Relaxed structures from a DFT study of these cases:
- As in place of one Ir atom in the top plane of the stepped Ir(211) surface
- As in place of one Ir atom 0.7 Å below the stepped Ir(211) surface
- As in place of one Ir atom 2.2 Å below the stepped Ir(211) surface
- As in place of one Ir atom 4.6 Å below the stepped Ir(211) surface

They can include metastable forms, forms that only their symmetry keeps from distorting, and reference structures, such as a clean host or a free molecule. Many lattices were held, and may come from another functional. Learned potentials proposed many of the starting structures, and made any amorphous part.

A slab (1 As and 55 Ir atoms), relaxed in rev-vdW-DF2 with the first 16 atoms held:
56
Lattice="8.6346 0 0 -1.7269 8.4602 0 0 0 23.7" pbc="T T F"
Ir 4.317 1.762 5.5
Ir 6.044 3.878 5.5
Ir -0.864 5.993 5.5
Ir 0.864 8.108 5.5
Ir 6.908 1.41 6.288
Ir 0 3.525 6.288
Ir 1.727 5.64 6.288
Ir 3.454 7.755 6.288
Ir 0.864 1.058 7.076
Ir 2.59 3.173 7.076
Ir 4.317 5.288 7.076
Ir 6.044 7.403 7.076
Ir 3.454 0.705 7.865
Ir 5.181 2.82 7.865
Ir 6.908 4.935 7.865
Ir 0 7.05 7.865
Ir 6.061 0.334 8.626
Ir 7.791 2.449 8.624
Ir 0.886 4.567 8.624
Ir 2.613 6.685 8.626
Ir 1.739 2.105 9.431
Ir 3.47 4.218 9.432
Ir 5.192 6.336 9.433
Ir -1.712 8.447 9.432
Ir 4.328 1.756 10.204
Ir 6.05 3.871 10.202
Ir -0.855 5.988 10.202
Ir 0.873 8.098 10.204
Ir 6.922 1.408 10.964
Ir 0.004 3.522 10.994
Ir 1.732 5.626 10.964
Ir 3.46 7.75 10.983
Ir 0.87 1.054 11.788
Ir 2.595 3.167 11.788
Ir 4.319 5.288 11.79
Ir 6.045 7.402 11.79
Ir 5.177 2.821 12.539
Ir 6.909 4.934 12.537
Ir -0.001 7.053 12.539
Ir 3.457 0.702 12.554
Ir 6.073 0.329 13.337
Ir 7.788 2.437 13.317
Ir 0.897 4.573 13.317
Ir 2.619 6.674 13.337
Ir 1.747 2.098 14.212
Ir 3.471 4.221 14.196
Ir 5.212 6.32 14.177
Ir -1.714 8.444 14.196
Ir 4.308 1.779 14.855
Ir 6.033 3.871 14.854
Ir -0.859 6.004 14.854
Ir 0.846 8.113 14.856
Ir 6.917 1.517 15.589
Ir -0.06 3.574 15.57
Ir 1.624 5.608 15.589
As 3.448 7.763 15.63

A slab (1 As and 55 Ir atoms), relaxed in rev-vdW-DF2 with the first 16 atoms held:
56
Lattice="8.6346 0 0 -1.7269 8.4602 0 0 0 23.7" pbc="T T F"
Ir 4.317 1.762 5.5
Ir 6.044 3.878 5.5
Ir -0.864 5.993 5.5
Ir 0.864 8.108 5.5
Ir 6.908 1.41 6.288
Ir 0 3.525 6.288
Ir 1.727 5.64 6.288
Ir 3.454 7.755 6.288
Ir 0.864 1.058 7.076
Ir 2.59 3.173 7.076
Ir 4.317 5.288 7.076
Ir 6.044 7.403 7.076
Ir 3.454 0.705 7.865
Ir 5.181 2.82 7.865
Ir 6.908 4.935 7.865
Ir 0 7.05 7.865
Ir 6.06 0.34 8.623
Ir 7.795 2.451 8.617
Ir 0.885 4.564 8.628
Ir 2.611 6.678 8.615
Ir 1.741 2.102 9.432
Ir 3.469 4.219 9.432
Ir 5.189 6.34 9.426
Ir -1.719 8.454 9.428
Ir 4.325 1.757 10.207
Ir 6.056 3.877 10.196
Ir -0.867 5.995 10.208
Ir 0.866 8.097 10.196
Ir 6.914 1.406 10.968
Ir 0.006 3.524 10.981
Ir 1.728 5.634 10.98
Ir 3.458 7.75 10.967
Ir 0.869 1.055 11.792
Ir 2.604 3.161 11.804
Ir 4.32 5.283 11.789
Ir 6.041 7.404 11.788
Ir 3.467 0.708 12.548
Ir 5.182 2.806 12.546
Ir 6.894 4.944 12.534
Ir -0.012 7.06 12.532
Ir 6.043 0.35 13.296
Ir 7.794 2.44 13.331
Ir 0.887 4.562 13.331
Ir 2.618 6.682 13.326
Ir 0 0 14.195
Ir 1.762 2.081 14.2
Ir 3.484 4.213 14.188
Ir 5.182 6.344 14.191
Ir 0.838 8.057 14.847
Ir 6.086 3.913 14.855
Ir -0.868 5.997 14.866
Ir 6.672 1.484 15.514
Ir 3.332 7.95 15.514
Ir -0.05 3.576 15.577
Ir 1.666 5.679 15.579
As 3.888 2.211 15.686

A slab (1 As and 55 Ir atoms), relaxed in rev-vdW-DF2 with the first 16 atoms held:
56
Lattice="8.6346 0 0 -1.7269 8.4602 0 0 0 23.7" pbc="T T F"
Ir 4.317 1.762 5.5
Ir 6.044 3.878 5.5
Ir -0.864 5.993 5.5
Ir 0.864 8.108 5.5
Ir 6.908 1.41 6.288
Ir 0 3.525 6.288
Ir 1.727 5.64 6.288
Ir 3.454 7.755 6.288
Ir 0.864 1.058 7.076
Ir 2.59 3.173 7.076
Ir 4.317 5.288 7.076
Ir 6.044 7.403 7.076
Ir 3.454 0.705 7.865
Ir 5.181 2.82 7.865
Ir 6.908 4.935 7.865
Ir 0 7.05 7.865
Ir 6.061 0.34 8.624
Ir 7.794 2.451 8.618
Ir 0.885 4.564 8.628
Ir 2.611 6.678 8.614
Ir 1.741 2.103 9.431
Ir 3.469 4.22 9.433
Ir 5.19 6.339 9.426
Ir -1.718 8.453 9.431
Ir 4.325 1.757 10.209
Ir 6.057 3.878 10.197
Ir -0.865 5.998 10.205
Ir 0.868 8.098 10.196
Ir 6.914 1.406 10.969
Ir 0.005 3.525 10.98
Ir 1.728 5.636 10.979
Ir 3.458 7.75 10.967
Ir 0.869 1.052 11.791
Ir 2.603 3.16 11.804
Ir 4.319 5.281 11.792
Ir 6.041 7.403 11.788
Ir 5.187 2.805 12.545
Ir 6.889 4.946 12.538
Ir -0.011 7.055 12.529
Ir 3.467 0.716 12.559
Ir 6.043 0.349 13.299
Ir 7.797 2.438 13.335
Ir 0.89 4.563 13.33
Ir 2.617 6.684 13.324
Ir 1.737 2.072 14.17
Ir 3.462 4.187 14.184
Ir 5.177 6.346 14.186
Ir 6.902 8.45 14.198
Ir 0.846 8.082 14.834
Ir 6.104 3.924 14.875
Ir -0.86 6.008 14.869
Ir 6.664 1.475 15.528
Ir 3.327 7.92 15.518
Ir -0.033 3.581 15.574
Ir 1.664 5.69 15.579
As 4.239 2.456 15.834

A slab (1 As and 55 Ir atoms), relaxed in rev-vdW-DF2 with the first 16 atoms held:
56
Lattice="8.6346 0 0 -1.7269 8.4602 0 0 0 23.7" pbc="T T F"
Ir 4.317 1.762 5.5
Ir 6.044 3.878 5.5
Ir -0.864 5.993 5.5
Ir 0.864 8.108 5.5
Ir 6.908 1.41 6.288
Ir 0 3.525 6.288
Ir 1.727 5.64 6.288
Ir 3.454 7.755 6.288
Ir 0.864 1.058 7.076
Ir 2.59 3.173 7.076
Ir 4.317 5.288 7.076
Ir 6.044 7.403 7.076
Ir 3.454 0.705 7.865
Ir 5.181 2.82 7.865
Ir 6.908 4.935 7.865
Ir 0 7.05 7.865
Ir 6.06 0.34 8.619
Ir 7.794 2.452 8.617
Ir 0.884 4.566 8.628
Ir 2.611 6.679 8.617
Ir 1.742 2.102 9.435
Ir 3.47 4.218 9.435
Ir 5.193 6.338 9.42
Ir -1.717 8.45 9.42
Ir 4.327 1.754 10.212
Ir 6.055 3.871 10.196
Ir -0.866 5.994 10.213
Ir 0.872 8.098 10.196
Ir 6.913 1.403 10.965
Ir 0.004 3.522 10.976
Ir 1.731 5.637 10.976
Ir 3.462 7.752 10.965
Ir 0.865 1.046 11.778
Ir 2.603 3.163 11.804
Ir 4.329 5.289 11.777
Ir 6.043 7.403 11.788
Ir 6.893 4.941 12.541
Ir -0.009 7.063 12.541
Ir 3.472 0.716 12.578
Ir 5.174 2.8 12.578
Ir 6.038 0.358 13.31
Ir 7.793 2.441 13.332
Ir 0.88 4.569 13.304
Ir 2.621 6.681 13.332
Ir 1.753 2.079 14.164
Ir 3.495 4.212 14.164
Ir 5.192 6.326 14.199
Ir -1.706 8.454 14.198
Ir 6.063 3.878 14.837
Ir 0.867 8.09 14.837
Ir -0.851 5.984 14.87
Ir 6.74 1.42 15.527
Ir 3.412 7.919 15.526
Ir -0.047 3.568 15.579
Ir 1.677 5.68 15.579
As 2.377 3.348 16.283

A slab (1 As and 55 Ir atoms), relaxed in rev-vdW-DF2 with the first 16 atoms held:
56
Lattice="8.6346 0 0 -1.7269 8.4602 0 0 0 23.7" pbc="T T F"
Ir 4.317 1.762 5.5
Ir 6.044 3.878 5.5
Ir -0.864 5.993 5.5
Ir 0.864 8.108 5.5
Ir 6.908 1.41 6.288
Ir 0 3.525 6.288
Ir 1.727 5.64 6.288
Ir 3.454 7.755 6.288
Ir 0.864 1.058 7.076
Ir 2.59 3.173 7.076
Ir 4.317 5.288 7.076
Ir 6.044 7.403 7.076
Ir 3.454 0.705 7.865
Ir 5.181 2.82 7.865
Ir 6.908 4.935 7.865
Ir 0 7.05 7.865
Ir 6.065 0.335 8.624
Ir 7.793 2.453 8.614
Ir 0.882 4.567 8.622
Ir 2.609 6.679 8.614
Ir 1.741 2.102 9.433
Ir 3.469 4.219 9.433
Ir 5.195 6.339 9.435
Ir -1.718 8.447 9.435
Ir 4.336 1.747 10.214
Ir 6.051 3.872 10.204
Ir -0.855 5.985 10.2
Ir 0.87 8.102 10.204
Ir 6.936 1.425 10.966
Ir 0.019 3.526 10.97
Ir 1.73 5.621 10.97
Ir 3.445 7.724 10.966
Ir 0.854 1.049 11.793
Ir 2.599 3.165 11.791
Ir 4.324 5.299 11.793
Ir 6.046 7.402 11.833
Ir 3.443 0.713 12.546
Ir 5.17 2.829 12.546
Ir 6.906 4.937 12.536
Ir -0.002 7.051 12.536
As 6.061 0.339 13.314
Ir 7.826 2.483 13.319
Ir 0.894 4.557 13.332
Ir 2.586 6.64 13.319
Ir 1.739 2.097 14.213
Ir 3.474 4.222 14.213
Ir 5.214 6.279 14.234
Ir -1.655 8.44 14.233
Ir 4.283 1.79 14.892
Ir 6.049 3.841 14.869
Ir -0.851 5.982 14.855
Ir 0.899 8.11 14.868
Ir 6.865 1.425 15.512
Ir 3.43 7.794 15.512
Ir -0.05 3.555 15.578
Ir 1.687 5.683 15.578

A slab (1 As and 55 Ir atoms), relaxed in rev-vdW-DF2 with the first 16 atoms held:
56
Lattice="8.6346 0 0 -1.7269 8.4602 0 0 0 23.7" pbc="T T F"
Ir 4.317 1.762 5.5
Ir 6.044 3.878 5.5
Ir -0.864 5.993 5.5
Ir 0.864 8.108 5.5
Ir 6.908 1.41 6.288
Ir 0 3.525 6.288
Ir 1.727 5.64 6.288
Ir 3.454 7.755 6.288
Ir 0.864 1.058 7.076
Ir 2.59 3.173 7.076
Ir 4.317 5.288 7.076
Ir 6.044 7.403 7.076
Ir 3.454 0.705 7.865
Ir 5.181 2.82 7.865
Ir 6.908 4.935 7.865
Ir 0 7.05 7.865
Ir 6.065 0.338 8.618
Ir 7.79 2.449 8.618
Ir 0.881 4.56 8.629
Ir 2.615 6.685 8.629
Ir 1.733 2.12 9.438
Ir 3.472 4.215 9.428
Ir 5.177 6.338 9.438
Ir -1.719 8.454 9.438
Ir 4.322 1.758 10.204
Ir 6.049 3.874 10.204
Ir -0.869 5.99 10.205
Ir 0.864 8.113 10.205
Ir 6.913 1.405 10.988
Ir -0.024 3.482 10.986
As 1.726 5.641 10.981
Ir 3.491 7.786 10.986
Ir 0.866 1.054 11.806
Ir 2.603 3.152 11.806
Ir 4.339 5.279 11.805
Ir 6.048 7.401 11.806
Ir 3.45 0.688 12.548
Ir 5.176 2.824 12.545
Ir 6.922 4.941 12.548
Ir -0.032 7.076 12.574
Ir 6.07 0.337 13.337
Ir 7.791 2.444 13.337
Ir 0.883 4.569 13.33
Ir 2.607 6.68 13.329
Ir 1.744 2.103 14.216
Ir 3.456 4.228 14.197
Ir 5.196 6.331 14.216
Ir -1.723 8.457 14.226
Ir 4.32 1.764 14.866
Ir 6.043 3.874 14.866
Ir -0.865 5.992 14.884
Ir 0.864 8.108 14.884
Ir 6.85 1.456 15.596
Ir -0.07 3.563 15.575
Ir 1.666 5.689 15.582
Ir 3.403 7.815 15.574
